Relaxed point defects in BP (P63mc)

Each is one defect in a periodic cell, named by the atoms that it adds and removes. Nearby atoms may have rearranged, and its site needn't be the most stable one. Unless it was free, the lattice is the bulk crystal's, which may come from another functional.

H in place of one P atom (B36HP35, charge -2, atomic moments summing to 1 μB), relaxed in r2SCAN:
72
Lattice="9.5742 0 0 4.7871 8.2915 0 0 0 10.5903" pbc="T T T"
B 3.182 1.84 0.018
B 6.395 1.842 0.018
B 4.79 4.607 0.018
B 7.988 4.6 0.02
B 11.164 4.598 0.018
B 6.383 7.381 0.02
B 9.574 7.37 0.012
B 12.77 7.381 0.018
H 9.589 1.851 1.112
P 3.154 1.836 2.005
P 6.421 1.836 2.001
P 4.788 4.607 2
P 8.005 4.583 2.006
P 11.147 4.576 2.004
P 6.378 7.406 2.009
P 9.576 7.371 1.991
P 12.779 7.406 2.004
B 4.787 0.944 2.632
B 6.391 3.684 2.648
B 7.964 6.44 2.632
B 11.191 6.437 2.633
B 4.792 6.459 2.649
B 1.738 0.841 2.744
B 7.847 0.846 2.745
B 3.191 3.685 2.652
B 9.576 3.852 2.742
P 1.599 0.926 4.618
P 4.791 0.929 4.618
P 7.983 0.925 4.618
P 3.191 3.685 4.635
P 6.392 3.684 4.634
P 9.579 3.688 4.62
P 7.976 6.449 4.619
P 4.79 6.457 4.633
P 11.179 6.45 4.619
B 3.189 1.841 5.303
B 6.389 1.84 5.305
B 9.577 1.844 5.315
B 4.789 4.608 5.298
B 7.981 4.605 5.305
B 11.17 4.606 5.305
B 6.383 7.373 5.304
B 9.574 7.37 5.29
B 12.766 7.376 5.304
P 3.197 1.845 7.281
P 6.383 1.845 7.282
P 9.578 1.845 7.275
P 4.79 4.608 7.287
P 7.979 4.609 7.281
P 11.176 4.61 7.282
P 6.386 7.369 7.28
P 9.578 7.372 7.28
P 12.768 7.369 7.281
B 1.609 0.921 7.944
B 7.977 0.922 7.946
B 9.581 3.698 7.946
B 4.793 0.928 7.958
B 3.196 3.689 7.962
B 6.389 3.689 7.96
B 4.793 6.454 7.96
B 7.983 6.451 7.955
B 11.178 6.452 7.958
P 1.599 0.926 9.917
P 4.791 0.928 9.946
P 7.987 0.928 9.922
P 3.193 3.686 9.947
P 6.392 3.687 9.946
P 9.579 3.685 9.919
P 7.979 6.449 9.942
P 11.177 6.449 9.946
P 4.793 6.457 9.946
B 9.579 1.844 10.51

H in place of one P atom (B36HP35, charge -4), relaxed in r2SCAN:
72
Lattice="9.5742 0 0 4.7871 8.2915 0 0 0 10.5903" pbc="T T T"
B 3.164 1.841 0.005
B 6.385 1.841 0.02
B 4.779 4.612 0.013
B 7.981 4.597 0.022
B 11.148 4.597 0.013
B 6.372 7.389 0.014
B 9.564 7.373 0
B 12.762 7.392 0.014
P 3.132 1.843 1.984
P 6.377 1.832 2.001
P 4.773 4.61 1.992
P 8.002 4.591 2.007
P 11.115 4.589 1.998
P 6.373 7.399 1.995
P 9.57 7.371 1.976
P 12.772 7.415 1.997
H 10.173 1.465 2.345
B 4.745 0.951 2.62
B 3.167 3.693 2.64
B 6.379 3.688 2.639
B 7.96 6.445 2.625
B 11.201 6.435 2.61
B 4.783 6.464 2.644
B 1.589 0.911 2.693
B 9.556 3.898 2.749
B 7.711 0.797 2.789
P 1.603 0.926 4.648
P 4.808 0.935 4.6
P 7.979 0.929 4.606
P 3.181 3.687 4.621
P 6.392 3.686 4.627
P 9.581 3.698 4.597
P 7.986 6.439 4.611
P 4.784 6.459 4.628
P 11.184 6.462 4.591
B 3.202 1.837 5.296
B 6.4 1.846 5.302
B 9.606 1.855 5.332
B 4.783 4.605 5.293
B 7.98 4.598 5.304
B 11.167 4.613 5.296
B 6.388 7.365 5.299
B 9.575 7.373 5.278
B 12.767 7.387 5.301
P 3.189 1.842 7.271
P 6.378 1.846 7.278
P 9.582 1.844 7.277
P 4.785 4.607 7.279
P 7.978 4.608 7.275
P 11.164 4.608 7.271
P 6.387 7.372 7.274
P 9.573 7.373 7.267
P 12.765 7.378 7.278
B 7.982 6.45 7.947
B 11.175 6.453 7.95
B 1.613 0.916 7.951
B 4.787 0.931 7.95
B 7.958 0.925 7.959
B 3.187 3.688 7.956
B 6.383 3.692 7.961
B 9.577 3.705 7.96
B 4.788 6.459 7.956
P 1.544 0.948 9.939
P 4.784 0.933 9.932
P 8.013 0.955 9.949
P 3.178 3.688 9.936
P 6.384 3.689 9.945
P 7.97 6.445 9.932
P 4.782 6.464 9.937
P 11.17 6.452 9.934
P 9.567 3.638 9.953
B 9.563 1.842 10.488

H in place of one P atom (B36HP35, charge -3, atomic moments summing to 0.5 μB), relaxed in r2SCAN:
72
Lattice="9.5742 0 0 4.7871 8.2915 0 0 0 10.5903" pbc="T T T"
B 3.185 1.842 0.025
B 6.395 1.84 0.019
B 4.79 4.606 0.024
B 7.989 4.596 0.024
B 11.167 4.598 0.023
B 6.381 7.383 0.026
B 9.575 7.372 0.014
B 12.771 7.381 0.019
H 9.6 1.861 1.12
P 3.152 1.826 2.015
P 6.43 1.842 1.999
P 4.792 4.603 2
P 8.024 4.584 2.014
P 11.139 4.583 2.013
P 6.387 7.417 2.016
P 9.572 7.366 1.988
P 12.791 7.406 2.001
B 4.791 0.944 2.629
B 3.192 3.683 2.644
B 6.401 3.688 2.644
B 7.957 6.43 2.619
B 11.196 6.436 2.623
B 4.801 6.458 2.648
B 7.85 0.844 2.749
B 1.756 0.833 2.757
B 9.581 3.888 2.761
P 1.591 0.924 4.604
P 4.776 0.93 4.609
P 7.987 0.926 4.629
P 3.184 3.682 4.63
P 6.397 3.683 4.632
P 9.574 3.693 4.603
P 7.974 6.449 4.607
P 11.169 6.441 4.609
P 4.791 6.457 4.632
B 3.176 1.842 5.302
B 6.383 1.838 5.301
B 9.571 1.845 5.334
B 4.786 4.602 5.295
B 7.983 4.605 5.306
B 11.165 4.599 5.303
B 6.381 7.376 5.301
B 9.569 7.372 5.284
B 12.761 7.372 5.3
P 3.196 1.848 7.278
P 6.381 1.847 7.277
P 9.574 1.842 7.272
P 4.787 4.605 7.281
P 7.978 4.607 7.278
P 11.175 4.608 7.279
P 6.382 7.371 7.276
P 9.574 7.371 7.273
P 12.769 7.369 7.279
B 1.61 0.922 7.95
B 7.975 0.923 7.948
B 4.791 0.928 7.957
B 3.195 3.689 7.966
B 6.387 3.69 7.963
B 9.58 3.695 7.952
B 7.981 6.449 7.956
B 4.792 6.454 7.963
B 11.175 6.451 7.958
P 1.601 0.926 9.92
P 4.79 0.928 9.943
P 7.987 0.928 9.921
P 3.194 3.685 9.947
P 6.392 3.687 9.947
P 9.581 3.685 9.922
P 7.979 6.449 9.944
P 11.177 6.448 9.943
P 4.793 6.458 9.946
B 9.581 1.844 10.517

H in place of one P atom (B36HP35, charge -1, atomic moments summing to 0.5 μB), relaxed in r2SCAN:
72
Lattice="9.5742 0 0 4.7871 8.2915 0 0 0 10.5903" pbc="T T T"
B 3.193 1.837 0.013
B 6.403 1.837 0.015
B 4.797 4.602 0.016
B 7.997 4.596 0.015
B 11.174 4.597 0.014
B 6.391 7.376 0.014
B 9.584 7.366 0.015
B 12.779 7.376 0.016
H 9.609 1.859 1.118
P 3.166 1.842 1.996
P 6.425 1.846 1.994
P 4.798 4.601 1.997
P 8.002 4.591 1.999
P 11.168 4.576 1.996
P 6.389 7.383 2
P 9.58 7.364 1.994
P 12.795 7.389 1.997
B 7.975 6.438 2.644
B 1.751 0.825 2.742
B 7.866 0.845 2.741
B 4.795 0.922 2.656
B 3.202 3.682 2.656
B 6.399 3.684 2.659
B 9.58 3.866 2.743
B 4.802 6.449 2.659
B 11.186 6.44 2.653
P 1.609 0.91 4.631
P 4.796 0.92 4.634
P 7.986 0.916 4.643
P 3.197 3.679 4.638
P 6.394 3.68 4.641
P 9.58 3.69 4.632
P 4.796 6.446 4.64
P 7.984 6.444 4.633
P 11.183 6.444 4.635
B 3.198 1.836 5.309
B 6.389 1.838 5.313
B 9.585 1.839 5.301
B 4.791 4.599 5.304
B 7.982 4.601 5.312
B 11.177 4.601 5.31
B 6.389 7.362 5.31
B 9.581 7.364 5.303
B 12.774 7.363 5.314
P 3.205 1.839 7.286
P 6.392 1.84 7.291
P 9.587 1.842 7.278
P 4.798 4.603 7.291
P 7.986 4.606 7.286
P 11.182 4.606 7.287
P 6.393 7.363 7.285
P 9.584 7.366 7.29
P 12.776 7.365 7.291
B 1.618 0.915 7.943
B 7.988 0.919 7.948
B 9.587 3.695 7.945
B 4.801 0.922 7.961
B 3.204 3.684 7.958
B 6.397 3.685 7.962
B 4.801 6.449 7.961
B 7.99 6.447 7.959
B 11.185 6.448 7.961
P 1.607 0.922 9.916
P 4.801 0.922 9.947
P 7.998 0.924 9.925
P 3.202 3.683 9.941
P 6.399 3.683 9.946
P 9.589 3.682 9.917
P 7.99 6.447 9.944
P 11.186 6.448 9.946
P 4.8 6.451 9.944
B 9.591 1.844 10.517

H in place of one P atom (B70HP69), loosely relaxed in r2SCAN:
140
Lattice="9.5742 5.5277 -5.2952 3.1914 11.0553 5.2952 11.1699 -2.7638 5.2952" pbc="T T T"
P 8.012 4.64 -3.324
P 11.141 4.64 -3.32
B 6.397 3.696 -2.652
B 9.575 3.685 -2.644
B 7.872 6.389 -2.56
B 11.275 6.394 -2.557
P 1.593 0.921 -0.706
P 6.385 3.687 -0.672
P 9.573 3.685 -0.668
P 12.766 3.688 -0.674
P 15.961 3.688 -0.673
P 7.972 6.446 -0.663
P 11.173 6.446 -0.66
P 14.359 6.451 -0.672
P 9.574 9.222 -0.66
P 12.768 9.213 -0.665
P 11.171 11.974 -0.672
B 3.177 1.84 -0.01
B 6.38 1.845 -0.005
B 9.57 1.844 -0.008
B 12.769 1.846 -0.011
B 4.786 4.607 -0.005
B 7.981 4.605 0.009
B 11.166 4.602 0.007
B 14.362 4.609 -0.007
B 17.564 4.604 -0.011
B 6.381 7.376 0.007
B 9.572 7.372 0.01
B 12.766 7.376 0.007
B 15.958 7.371 -0.006
B 7.972 10.136 0.007
B 11.176 10.134 0.009
B 14.364 10.136 -0.004
B 12.766 12.901 -0.006
H 20.742 4.607 1.056
P 4.777 -0.915 1.976
P 6.378 1.846 1.976
P 9.573 1.846 1.968
P 12.77 1.846 1.965
P 15.966 1.846 1.973
P 3.15 1.857 1.973
P 1.585 4.56 1.971
P 4.791 4.609 1.977
P 7.98 4.606 1.983
P 11.168 4.605 1.982
P 14.366 4.612 1.973
P 17.596 4.615 1.97
P 19.163 7.325 1.971
P 6.385 7.376 1.984
P 9.574 7.371 1.989
P 12.766 7.373 1.982
P 15.959 7.37 1.974
P 7.978 10.137 1.983
P 11.174 10.134 1.983
P 14.361 10.134 1.977
P 17.553 10.128 1.977
P 9.583 12.903 1.974
P 12.767 12.9 1.975
P 15.952 12.901 1.976
B 4.777 0.927 2.645
B 7.978 0.921 2.642
B 11.172 0.933 2.622
B 14.365 0.922 2.641
B 6.384 3.685 2.645
B 9.573 3.684 2.65
B 12.77 3.684 2.642
B 15.967 3.689 2.643
B 11.172 6.447 2.648
B 17.551 6.449 2.65
B 4.789 6.452 2.645
B 14.363 6.45 2.642
B 6.382 9.216 2.649
B 9.574 9.218 2.649
B 12.766 9.213 2.65
B 15.956 9.213 2.642
B 19.15 9.198 2.641
B 7.981 11.985 2.642
B 11.172 11.979 2.642
B 14.361 11.976 2.642
B 17.552 11.977 2.64
B 15.946 14.749 2.643
B 3.197 3.689 2.652
B 7.976 6.448 2.652
B 20.749 6.567 2.738
P 9.574 -1.844 4.589
P 7.982 0.919 4.624
P 11.169 0.919 4.588
P 14.359 0.919 4.624
P 6.385 3.685 4.624
P 9.575 3.679 4.628
P 12.767 3.678 4.623
P 15.96 3.684 4.623
P 7.978 6.449 4.63
P 11.17 6.444 4.625
P 14.361 6.445 4.62
P 17.553 6.448 4.627
P 4.788 6.45 4.624
P 3.191 9.216 4.624
P 6.378 9.218 4.629
P 9.572 9.215 4.626
P 12.764 9.211 4.625
P 15.957 9.213 4.621
P 19.15 9.211 4.62
P 7.972 11.98 4.624
P 11.167 11.978 4.62
P 14.361 11.978 4.622
P 17.557 11.979 4.618
P 20.749 11.978 4.623
B 11.168 -0.92 5.175
B 9.583 1.833 5.286
B 12.756 1.833 5.285
B 7.98 4.606 5.294
B 11.171 4.603 5.291
B 14.361 4.604 5.289
B 6.381 7.375 5.294
B 9.575 7.372 5.292
B 12.766 7.367 5.287
B 15.955 7.369 5.286
B 4.783 10.148 5.287
B 7.975 10.139 5.292
B 11.166 10.138 5.287
B 14.36 10.135 5.286
B 17.556 10.137 5.282
B 20.746 10.136 5.289
B 19.152 12.901 5.288
B 22.343 12.911 5.285
P 11.17 4.594 7.27
P 14.362 4.598 7.269
P 9.573 7.369 7.271
P 12.764 7.365 7.262
P 15.959 7.365 7.262
P 11.164 10.136 7.263
P 14.361 10.134 7.261
P 17.557 10.135 7.26
B 12.763 3.67 7.94
B 11.17 6.444 7.937
B 14.359 6.446 7.937
B 9.569 9.215 7.937
B 12.753 9.206 7.917
B 15.966 9.206 7.917

H in place of one P atom (B70HP69, charge +1, atomic moments summing to 0.4 μB), relaxed in r2SCAN:
140
Lattice="9.5742 5.5277 -5.2952 3.1914 11.0553 5.2952 11.1699 -2.7638 5.2952" pbc="T T T"
P 8 4.61 -3.335
P 11.147 4.609 -3.335
B 6.381 3.686 -2.648
B 9.573 3.68 -2.639
B 7.777 6.333 -2.559
B 11.385 6.328 -2.554
P 1.593 0.923 -0.684
P 6.381 3.682 -0.671
P 9.572 3.68 -0.664
P 12.769 3.681 -0.67
P 15.957 3.685 -0.676
P 7.956 6.438 -0.665
P 11.19 6.437 -0.659
P 14.366 6.449 -0.669
P 9.573 9.239 -0.662
P 12.771 9.216 -0.663
P 11.172 11.98 -0.67
B 3.188 1.841 -0.017
B 6.382 1.842 -0.005
B 9.572 1.838 -0.003
B 12.768 1.841 -0.006
B 4.787 4.607 -0.003
B 7.978 4.596 0.007
B 11.168 4.592 0.007
B 14.362 4.608 -0.005
B 17.556 4.604 -0.014
B 6.372 7.379 0.007
B 9.571 7.371 -0.029
B 12.776 7.379 0.008
B 15.959 7.372 -0.004
B 7.966 10.141 0.007
B 11.181 10.141 0.008
B 14.365 10.137 0
B 12.767 12.901 -0.004
H 20.745 4.606 1.154
P 4.784 -0.92 1.973
P 6.383 1.847 1.974
P 9.574 1.843 1.975
P 12.768 1.843 1.972
P 15.961 1.844 1.971
P 3.179 1.865 1.957
P 1.604 4.584 1.958
P 4.791 4.61 1.977
P 7.979 4.604 1.981
P 11.167 4.604 1.982
P 14.36 4.613 1.973
P 17.565 4.62 1.959
P 19.142 7.349 1.958
P 6.382 7.376 1.982
P 9.573 7.37 1.969
P 12.767 7.375 1.983
P 15.956 7.373 1.976
P 7.976 10.136 1.981
P 11.175 10.134 1.983
P 14.361 10.134 1.979
P 17.548 10.132 1.974
P 9.58 12.898 1.973
P 12.767 12.896 1.976
P 15.953 12.895 1.974
B 4.791 0.917 2.649
B 7.978 0.919 2.644
B 11.172 0.926 2.637
B 14.362 0.921 2.641
B 6.383 3.685 2.645
B 9.572 3.684 2.648
B 12.768 3.684 2.642
B 15.951 3.683 2.647
B 7.975 6.448 2.641
B 11.171 6.449 2.641
B 4.787 6.452 2.645
B 14.362 6.45 2.644
B 6.381 9.216 2.648
B 9.574 9.216 2.641
B 15.955 9.214 2.646
B 19.148 9.217 2.645
B 7.979 11.982 2.642
B 11.171 11.978 2.645
B 14.361 11.976 2.646
B 17.554 11.978 2.643
B 15.962 14.738 2.648
B 3.198 3.691 2.657
B 17.548 6.451 2.655
B 20.747 6.689 2.739
B 12.767 9.214 2.651
P 9.577 -1.842 4.612
P 7.979 0.92 4.623
P 11.17 0.917 4.613
P 14.363 0.923 4.621
P 6.384 3.686 4.624
P 9.574 3.684 4.624
P 12.766 3.684 4.619
P 15.953 3.684 4.625
P 4.788 6.45 4.624
P 7.979 6.45 4.624
P 11.169 6.448 4.623
P 14.36 6.449 4.623
P 17.548 6.451 4.628
P 3.191 9.213 4.622
P 6.382 9.213 4.625
P 9.573 9.212 4.623
P 12.766 9.212 4.628
P 15.957 9.215 4.625
P 19.147 9.217 4.623
P 7.978 11.976 4.62
P 11.168 11.975 4.623
P 14.362 11.975 4.625
P 17.556 11.979 4.62
P 20.744 11.976 4.619
B 11.171 -0.922 5.243
B 9.579 1.84 5.281
B 12.761 1.841 5.28
B 7.978 4.607 5.291
B 11.17 4.605 5.287
B 14.359 4.608 5.29
B 6.382 7.372 5.29
B 9.574 7.371 5.288
B 12.765 7.37 5.288
B 15.953 7.372 5.29
B 4.787 10.141 5.281
B 7.976 10.135 5.288
B 11.168 10.135 5.289
B 14.361 10.135 5.293
B 17.553 10.138 5.287
B 20.745 10.136 5.29
B 19.15 12.9 5.287
B 22.338 12.903 5.281
P 11.169 4.601 7.266
P 14.365 4.604 7.268
P 9.573 7.369 7.269
P 12.764 7.368 7.267
P 15.958 7.368 7.268
P 11.168 10.134 7.268
P 14.362 10.134 7.271
P 17.554 10.134 7.266
B 12.764 3.689 7.943
B 11.169 6.447 7.935
B 14.358 6.449 7.938
B 9.573 9.213 7.935
B 12.761 9.21 7.931
B 15.961 9.21 7.931

H in place of one P atom (B70HP69, charge +2), relaxed in r2SCAN:
140
Lattice="9.5742 5.5277 -5.2952 3.1914 11.0553 5.2952 11.1699 -2.7638 5.2952" pbc="T T T"
P 7.981 4.611 -3.319
P 11.148 4.59 -3.332
H 8.988 7.016 -3.075
B 6.384 3.687 -2.651
B 7.967 6.441 -2.655
B 9.56 3.677 -2.639
B 11.435 6.293 -2.546
P 1.621 0.905 -0.665
P 6.382 3.686 -0.674
P 9.57 3.679 -0.663
P 12.77 3.678 -0.661
P 15.952 3.683 -0.674
P 7.973 6.446 -0.693
P 11.198 6.43 -0.653
P 14.369 6.447 -0.664
P 9.571 9.246 -0.659
P 12.771 9.216 -0.66
P 11.172 11.982 -0.664
B 6.383 1.845 -0.003
B 9.572 1.836 -0.003
B 12.764 1.839 -0.003
B 3.199 1.851 -0.013
B 4.791 4.611 -0.004
B 7.979 4.609 -0.003
B 11.168 4.588 0.01
B 14.363 4.607 0.002
B 17.542 4.616 -0.001
B 6.385 7.371 -0.004
B 9.568 7.367 -0.035
B 12.783 7.38 0.01
B 15.957 7.376 -0.001
B 7.961 10.14 0.008
B 11.184 10.144 0.009
B 14.365 10.138 0.001
B 12.769 12.896 0.001
P 4.785 -0.924 1.975
P 9.567 1.847 1.978
P 12.772 1.845 1.978
P 15.963 1.843 1.973
P 3.188 1.873 1.957
P 6.38 1.85 1.974
P 1.612 4.587 1.958
P 4.793 4.614 1.976
P 7.977 4.608 1.973
P 11.167 4.603 1.985
P 14.365 4.608 1.979
P 17.561 4.607 1.973
P 6.385 7.371 1.974
P 9.579 7.372 1.964
P 12.77 7.374 1.984
P 15.956 7.374 1.977
P 19.128 7.356 1.959
P 7.973 10.135 1.982
P 11.174 10.134 1.984
P 14.361 10.133 1.98
P 17.544 10.133 1.975
P 9.577 12.9 1.978
P 12.765 12.894 1.98
P 15.952 12.89 1.976
B 7.974 0.918 2.645
B 11.169 0.921 2.621
B 14.364 0.922 2.643
B 6.382 3.688 2.645
B 9.57 3.688 2.647
B 12.768 3.686 2.644
B 15.958 3.684 2.645
B 7.977 6.449 2.637
B 11.173 6.449 2.638
B 14.363 6.448 2.646
B 4.788 6.452 2.646
B 6.38 9.211 2.645
B 9.573 9.215 2.639
B 12.766 9.215 2.647
B 15.954 9.214 2.645
B 7.98 11.98 2.643
B 11.167 11.978 2.647
B 14.359 11.974 2.644
B 17.554 11.979 2.649
B 4.794 0.908 2.657
B 3.201 3.694 2.661
B 17.541 6.443 2.655
B 20.742 6.744 2.742
B 19.146 9.228 2.654
B 15.97 14.73 2.658
P 9.54 -1.861 4.622
P 7.97 0.922 4.622
P 14.369 0.928 4.619
P 11.167 0.956 4.632
P 6.382 3.687 4.623
P 9.568 3.693 4.622
P 12.767 3.693 4.621
P 15.958 3.686 4.622
P 4.788 6.449 4.624
P 11.167 6.45 4.621
P 14.359 6.449 4.625
P 17.545 6.448 4.627
P 7.978 6.451 4.62
P 3.188 9.206 4.623
P 6.385 9.209 4.622
P 9.573 9.21 4.622
P 12.764 9.211 4.623
P 15.957 9.214 4.622
P 19.144 9.218 4.631
P 7.984 11.974 4.62
P 11.168 11.973 4.627
P 14.361 11.976 4.622
P 17.553 11.977 4.627
P 20.739 11.974 4.621
B 11.16 -0.921 4.94
B 9.56 1.85 5.286
B 12.776 1.849 5.283
B 7.973 4.609 5.292
B 11.168 4.607 5.287
B 14.363 4.608 5.292
B 6.382 7.369 5.293
B 9.571 7.369 5.288
B 12.763 7.37 5.286
B 15.952 7.372 5.289
B 4.785 10.123 5.286
B 7.977 10.133 5.29
B 11.167 10.131 5.288
B 14.36 10.134 5.28
B 17.548 10.137 5.29
B 20.744 10.135 5.295
B 19.148 12.899 5.291
B 22.341 12.884 5.294
P 11.166 4.604 7.266
P 14.365 4.598 7.268
P 9.571 7.368 7.268
P 12.761 7.361 7.267
P 15.954 7.359 7.269
P 11.161 10.135 7.268
P 14.359 10.132 7.252
P 17.557 10.136 7.271
B 11.165 6.448 7.939
B 14.353 6.445 7.94
B 9.572 9.21 7.939
B 12.761 9.209 7.909
B 15.953 9.208 7.914
B 12.756 3.697 7.951

H in place of one P atom (B36HP35, charge +2), loosely relaxed in HSE06:
72
Lattice="9.5742 0 0 4.7871 8.2915 0 0 0 10.5903" pbc="T T T"
B 4.793 4.609 0
B 12.778 7.359 0.001
P 3.195 1.882 1.956
P 6.387 1.854 1.97
P 4.8 4.612 1.981
P 7.954 4.608 1.96
P 11.207 4.59 1.954
P 6.369 7.35 1.961
P 9.577 7.372 1.977
P 12.772 7.363 1.975
H 8.984 1.482 2.202
B 4.8 0.909 2.671
B 7.958 0.903 2.654
B 3.212 3.697 2.667
B 6.384 3.682 2.662
B 4.782 6.45 2.661
B 7.998 6.463 2.674
B 11.162 6.46 2.671
B 1.883 0.758 2.757
B 9.58 4.03 2.758
P 4.807 0.923 4.643
P 7.984 0.923 4.611
P 3.204 3.693 4.641
P 6.386 3.688 4.637
P 4.792 6.45 4.636
P 7.989 6.456 4.648
P 11.181 6.464 4.644
P 1.636 0.903 4.654
P 9.579 3.733 4.654
B 9.581 1.845 5.241
B 6.399 1.847 5.295
B 3.218 1.853 5.305
B 4.793 4.609 5.299
B 7.967 4.614 5.306
B 11.193 4.622 5.306
B 6.384 7.354 5.307
B 9.583 7.374 5.304
B 12.779 7.378 5.294
P 9.586 1.851 7.237
P 3.209 1.853 7.281
P 6.387 1.851 7.274
P 4.796 4.611 7.277
P 7.977 4.616 7.282
P 11.187 4.618 7.282
P 6.388 7.364 7.282
P 9.582 7.376 7.281
P 12.774 7.368 7.273
B 1.609 0.927 7.903
B 4.801 0.927 7.942
B 7.989 0.927 7.899
B 3.205 3.694 7.939
B 6.392 3.693 7.939
B 9.585 3.696 7.904
B 4.796 6.453 7.94
B 7.992 6.458 7.941
B 11.18 6.46 7.943
P 1.636 0.905 9.915
P 4.798 0.926 9.92
P 7.95 0.905 9.911
P 3.206 3.694 9.915
P 6.385 3.693 9.916
P 9.58 3.732 9.914
P 4.793 6.448 9.918
P 7.993 6.459 9.918
P 11.179 6.459 9.921
B 9.573 1.845 10.196
B 3.201 1.854 10.578
B 6.38 1.86 10.589
B 7.972 4.615 10.58
B 11.185 4.61 10.577
B 6.386 7.361 10.58
B 9.582 7.375 10.589

H in place of one P atom (B36HP35, charge +1, atomic moments summing to 0.4 μB), relaxed in HSE06:
72
Lattice="9.5742 0 0 4.7871 8.2915 0 0 0 10.5903" pbc="T T T"
B 4.796 4.602 0.008
B 9.584 7.366 0.004
H 9.592 1.845 1.179
P 3.196 1.864 1.965
P 6.396 1.862 1.968
P 4.799 4.602 1.989
P 7.969 4.598 1.969
P 11.201 4.587 1.967
P 6.378 7.354 1.968
P 9.583 7.365 1.984
P 12.795 7.356 1.971
B 4.802 0.904 2.677
B 3.208 3.685 2.673
B 6.393 3.687 2.674
B 4.801 6.442 2.672
B 7.998 6.452 2.671
B 11.17 6.453 2.678
B 1.855 0.77 2.754
B 7.758 0.783 2.757
B 9.583 3.983 2.759
P 3.203 3.684 4.648
P 4.797 6.444 4.648
P 7.991 6.447 4.65
P 1.629 0.902 4.654
P 4.8 0.918 4.651
P 7.97 0.906 4.658
P 6.391 3.684 4.65
P 9.583 3.713 4.658
P 11.182 6.448 4.653
B 3.209 1.844 5.315
B 6.384 1.845 5.32
B 9.585 1.838 5.266
B 4.794 4.601 5.311
B 7.974 4.607 5.319
B 11.19 4.606 5.32
B 6.389 7.351 5.315
B 9.583 7.366 5.313
B 12.777 7.353 5.32
P 3.205 1.842 7.291
P 6.392 1.843 7.295
P 9.585 1.842 7.27
P 4.798 4.603 7.292
P 7.984 4.605 7.294
P 11.183 4.606 7.295
P 6.392 7.362 7.291
P 9.584 7.367 7.294
P 12.777 7.364 7.296
B 1.613 0.918 7.935
B 7.991 0.92 7.941
B 9.587 3.689 7.94
B 4.801 0.921 7.952
B 3.207 3.685 7.952
B 6.395 3.686 7.956
B 4.801 6.447 7.954
B 7.992 6.449 7.952
B 11.183 6.449 7.954
P 1.605 0.922 9.917
P 4.8 0.918 9.932
P 7.995 0.922 9.924
P 3.205 3.685 9.931
P 6.394 3.684 9.935
P 9.587 3.68 9.921
P 4.799 6.447 9.934
P 7.993 6.449 9.932
P 11.182 6.449 9.934
B 9.586 1.84 10.548
B 3.197 1.835 10.583
B 6.396 1.836 10.586
B 7.993 4.601 10.586
B 11.176 4.601 10.585
B 6.394 7.371 10.584
B 12.774 7.37 10.588

H in place of one P atom (B36HP35), relaxed in HSE06:
72
Lattice="9.5742 0 0 4.7871 8.2915 0 0 0 10.5903" pbc="T T T"
B 3.193 1.834 0.004
B 6.402 1.836 0.007
B 4.797 4.602 0.014
B 7.995 4.597 0.007
B 11.174 4.597 0.003
B 6.394 7.376 0.009
B 9.583 7.366 0.011
B 12.776 7.376 0.006
H 9.598 1.855 1.088
P 3.168 1.856 1.983
P 6.422 1.853 1.984
P 4.796 4.601 1.995
P 7.988 4.584 1.985
P 11.181 4.567 1.98
P 6.377 7.375 1.99
P 9.582 7.364 1.989
P 12.801 7.38 1.984
B 4.801 0.911 2.669
B 3.204 3.683 2.668
B 6.393 3.685 2.667
B 4.8 6.443 2.669
B 7.99 6.446 2.663
B 11.178 6.448 2.667
B 1.771 0.819 2.752
B 7.845 0.831 2.75
B 9.583 3.885 2.752
P 4.799 0.918 4.644
P 3.202 3.682 4.645
P 6.393 3.682 4.645
P 4.798 6.444 4.647
P 7.988 6.447 4.643
P 11.182 6.448 4.643
P 1.617 0.908 4.654
P 7.979 0.912 4.653
P 9.581 3.699 4.653
B 3.205 1.84 5.312
B 6.387 1.842 5.317
B 9.582 1.838 5.298
B 4.795 4.599 5.31
B 7.976 4.605 5.317
B 11.185 4.605 5.314
B 6.389 7.355 5.317
B 9.582 7.365 5.311
B 12.775 7.358 5.316
P 3.206 1.841 7.29
P 6.388 1.842 7.292
P 9.586 1.842 7.284
P 4.797 4.603 7.294
P 7.984 4.607 7.291
P 11.186 4.608 7.288
P 6.392 7.362 7.292
P 9.585 7.367 7.294
P 12.777 7.362 7.29
B 1.62 0.915 7.937
B 7.984 0.916 7.937
B 9.589 3.699 7.937
B 4.801 0.922 7.96
B 3.205 3.685 7.958
B 6.396 3.686 7.959
B 4.8 6.448 7.961
B 7.992 6.448 7.958
B 11.185 6.448 7.958
P 1.608 0.92 9.91
P 4.801 0.921 9.943
P 7.993 0.922 9.911
P 3.204 3.682 9.94
P 6.396 3.683 9.941
P 9.586 3.687 9.908
P 7.99 6.447 9.941
P 11.183 6.449 9.942
P 4.801 6.45 9.943
B 9.587 1.844 10.492
